Relaxed crystal structures

BaLu2NiO5 (Immm), relaxed in r2SCAN+U:
{"group": "Immm", "cell": {"a": 3.742, "b": 5.674, "c": 11.175}, "sites": [["Ni", "2a", 0, 0, 0], ["Ba", "2c", 0.5, 0.5, 0], ["Lu", "4j", 0.5, 0, 0.2038], ["O", "8l", 0, 0.2394, 0.1516], ["O", "2b", 0.5, 0, 0]]}

Cs3NiO2(O2)2 (P-1), relaxed in r2SCAN+U:
{"group": "P-1", "cell": {"a": 11.015, "b": 9.702, "c": 5.12, "alpha": 78.1, "beta": 75.89, "gamma": 59.05}, "sites": [["Ni", "1a", 0, 0, 0], ["Ni", "1b", 0, 0, 0.5], ["Cs", "2i", 0.8348, 0.4075, 0.1846], ["Cs", "2i", 0.2503, 0.163, 0.4984], ["Cs", "2i", 0.6089, 0.2364, 0.8903], ["O", "2i", 0.0971, 0.0429, 0.1936], ["O", "2i", 0.8625, 0.0616, 0.287], ["O", "2i", 0.9828, 0.486, 0.6331], ["O", "2i", 0.5421, 0.9577, 0.0931], ["O", "2i", 0.5702, 0.6288, 0.564], ["O", "2i", 0.662, 0.5357, 0.7345]]}

Cs3NiO2(O2)2 (P-1), relaxed in r2SCAN+U:
{"group": "P-1", "cell": {"a": 10.187, "b": 10.459, "c": 5.168, "alpha": 81.4, "beta": 73.99, "gamma": 59.77}, "sites": [["Ni", "1a", 0, 0, 0], ["Ni", "1b", 0, 0, 0.5], ["Cs", "2i", 0.8194, 0.4022, 0.1537], ["Cs", "2i", 0.2342, 0.183, 0.5214], ["Cs", "2i", 0.6085, 0.2236, 0.8851], ["O", "2i", 0.0538, 0.09, 0.2045], ["O", "2i", 0.0356, 0.8642, 0.2607], ["O", "2i", 0.9891, 0.5039, 0.632], ["O", "2i", 0.5393, 0.9695, 0.0962], ["O", "2i", 0.5619, 0.6493, 0.5562], ["O", "2i", 0.6148, 0.5304, 0.7141]]}

Rb3NiO2(O2)2 (P-1), relaxed in r2SCAN+U:
{"group": "P-1", "cell": {"a": 9.5, "b": 9.974, "c": 5.059, "alpha": 81.66, "beta": 73.33, "gamma": 59.62}, "sites": [["Ni", "1a", 0, 0, 0], ["Ni", "1b", 0, 0, 0.5], ["Rb", "2i", 0.8169, 0.4017, 0.157], ["Rb", "2i", 0.234, 0.1863, 0.5267], ["Rb", "2i", 0.5994, 0.227, 0.8939], ["O", "2i", 0.0649, 0.0914, 0.201], ["O", "2i", 0.0477, 0.8528, 0.2542], ["O", "2i", 0.9869, 0.5058, 0.6352], ["O", "2i", 0.531, 0.9751, 0.1111], ["O", "2i", 0.5579, 0.6519, 0.5525], ["O", "2i", 0.6125, 0.5258, 0.7106]]}

Cs3NiO2(O2)2 (P-1), relaxed in r2SCAN+U:
{"group": "P-1", "cell": {"a": 5.101, "b": 6.575, "c": 14.155, "alpha": 100.11, "beta": 96.85, "gamma": 94.99}, "sites": [["Ni", "1a", 0, 0, 0], ["Ni", "1d", 0.5, 0, 0], ["Cs", "2i", 0.8138, 0.1146, 0.2444], ["Cs", "2i", 0.2473, 0.7277, 0.4387], ["Cs", "2i", 0.298, 0.5487, 0.1187], ["O", "2i", 0.2066, 0.8021, 0.9695], ["O", "2i", 0.27, 0.172, 0.9684], ["O", "2i", 0.8413, 0.5865, 0.2573], ["O", "2i", 0.7019, 0.7031, 0.3149], ["O", "2i", 0.3607, 0.1619, 0.3652], ["O", "2i", 0.21, 0.2434, 0.4295]]}

Cs3NiO2(O2)2 (P-1), relaxed in r2SCAN+U:
{"group": "P-1", "cell": {"a": 10.528, "b": 10.349, "c": 5.071, "alpha": 79.55, "beta": 73.99, "gamma": 58.61}, "sites": [["Ni", "1a", 0, 0, 0], ["Ni", "1b", 0, 0, 0.5], ["Cs", "2i", 0.8084, 0.415, 0.1326], ["Cs", "2i", 0.2339, 0.1645, 0.5234], ["Cs", "2i", 0.5988, 0.2427, 0.8311], ["O", "2i", 0.859, 0.1076, 0.302], ["O", "2i", 0.0772, 0.8533, 0.2489], ["O", "2i", 0.9976, 0.5046, 0.6306], ["O", "2i", 0.5512, 0.9634, 0.0783], ["O", "2i", 0.6139, 0.6563, 0.5946], ["O", "2i", 0.5789, 0.5472, 0.6791]]}
